Relaxed structures: Pm-3m ScF3(110) on F-43m CuBr(110)

1 cell of ScF3(110) on 1 of CuBr(110), with [001] along [1-10]; the film is strained by −1.4% and −1.4% in the plane and +1.3% along its normal. The learned potential PET-MAD placed the film on the substrate, for up to three pairs of terminations. DFT then relaxed up to 6 Å on each side of the interface, with the rest of the substrate held and the rest of the film rigid, and the same atoms of each slab alone.

The interface (12 Br, 12 Cu, 21 F and 7 Sc atoms), relaxed in r2SCAN+rVV10:
52
Lattice="3.9765 0 0 0 5.6236 0 0 0 57.6" pbc="T T F"
Br 0.022 3.847 7.167
Cu 2.013 3.304 8.432
Cu 0.018 5.019 9.21
Br 2.004 1.003 9.311
Cu 1.993 2.685 10.991
Br 0.005 4.041 11.414
Cu 0 0 13.245
Br 1.988 1.406 13.245
Cu 1.988 2.812 15.233
Br 0 4.218 15.233
Cu 0 0 17.221
Br 1.988 1.406 17.221
Cu 1.988 2.812 19.209
Br 0 4.218 19.209
Cu 0 0 21.198
Br 1.988 1.406 21.198
Cu 1.988 2.812 23.186
Br 0 4.218 23.186
Cu 3.97 0.006 25.168
Br 1.982 1.404 25.177
Br 0.004 4.204 27.139
Cu 2.008 2.806 27.163
Cu 3.848 0.077 29.041
Br 1.83 1.438 29.181
F 2.748 4.361 30.252
Sc 2.435 2.957 31.519
F 0.45 2.799 31.623
F 2.463 1.315 32.734
F 2.4 4.172 33.078
Sc 2.437 0.123 34.342
F 0.449 0.162 34.351
F 2.439 1.534 35.781
F 2.439 4.346 35.781
F 0.451 2.94 37.225
Sc 2.439 2.94 37.225
F 2.439 1.534 38.669
F 2.439 4.346 38.669
F 0.451 0.128 40.113
Sc 2.439 0.128 40.113
F 2.439 1.534 41.557
F 2.439 4.346 41.557
F 0.451 2.94 43.001
Sc 2.439 2.94 43.001
F 2.439 1.534 44.445
F 2.439 4.346 44.445
F 0.454 0.118 45.86
Sc 2.442 0.132 45.879
F 2.439 4.297 47.279
F 2.441 1.354 47.444
F 0.455 2.687 48.688
Sc 2.442 2.962 48.712
F 2.438 3.682 50.396

The strained slab of Pm-3m ScF3(110) alone (21 F and 7 Sc atoms), relaxed in r2SCAN+rVV10:
28
Lattice="3.9765 0 0 0 5.6236 0 0 0 33.6" pbc="T T F"
F 2.446 3.766 6.541
F 0.457 2.673 8.214
Sc 2.445 2.982 8.188
F 2.444 1.405 9.513
F 2.444 4.335 9.617
Sc 2.443 0.148 11.046
F 0.455 0.125 11.073
F 2.442 1.549 12.482
F 2.442 4.361 12.482
F 0.453 2.955 13.926
Sc 2.442 2.955 13.926
F 2.442 1.549 15.37
F 2.442 4.361 15.37
F 0.453 0.143 16.814
Sc 2.442 0.143 16.814
F 2.442 1.549 18.257
F 2.442 4.361 18.257
F 0.453 2.955 19.701
Sc 2.442 2.955 19.701
F 2.442 1.549 21.145
F 2.442 4.361 21.145
F 0.456 0.134 22.56
Sc 2.444 0.147 22.579
F 2.441 4.312 23.979
F 2.443 1.369 24.145
F 0.457 2.702 25.388
Sc 2.445 2.977 25.413
F 2.44 3.697 27.096
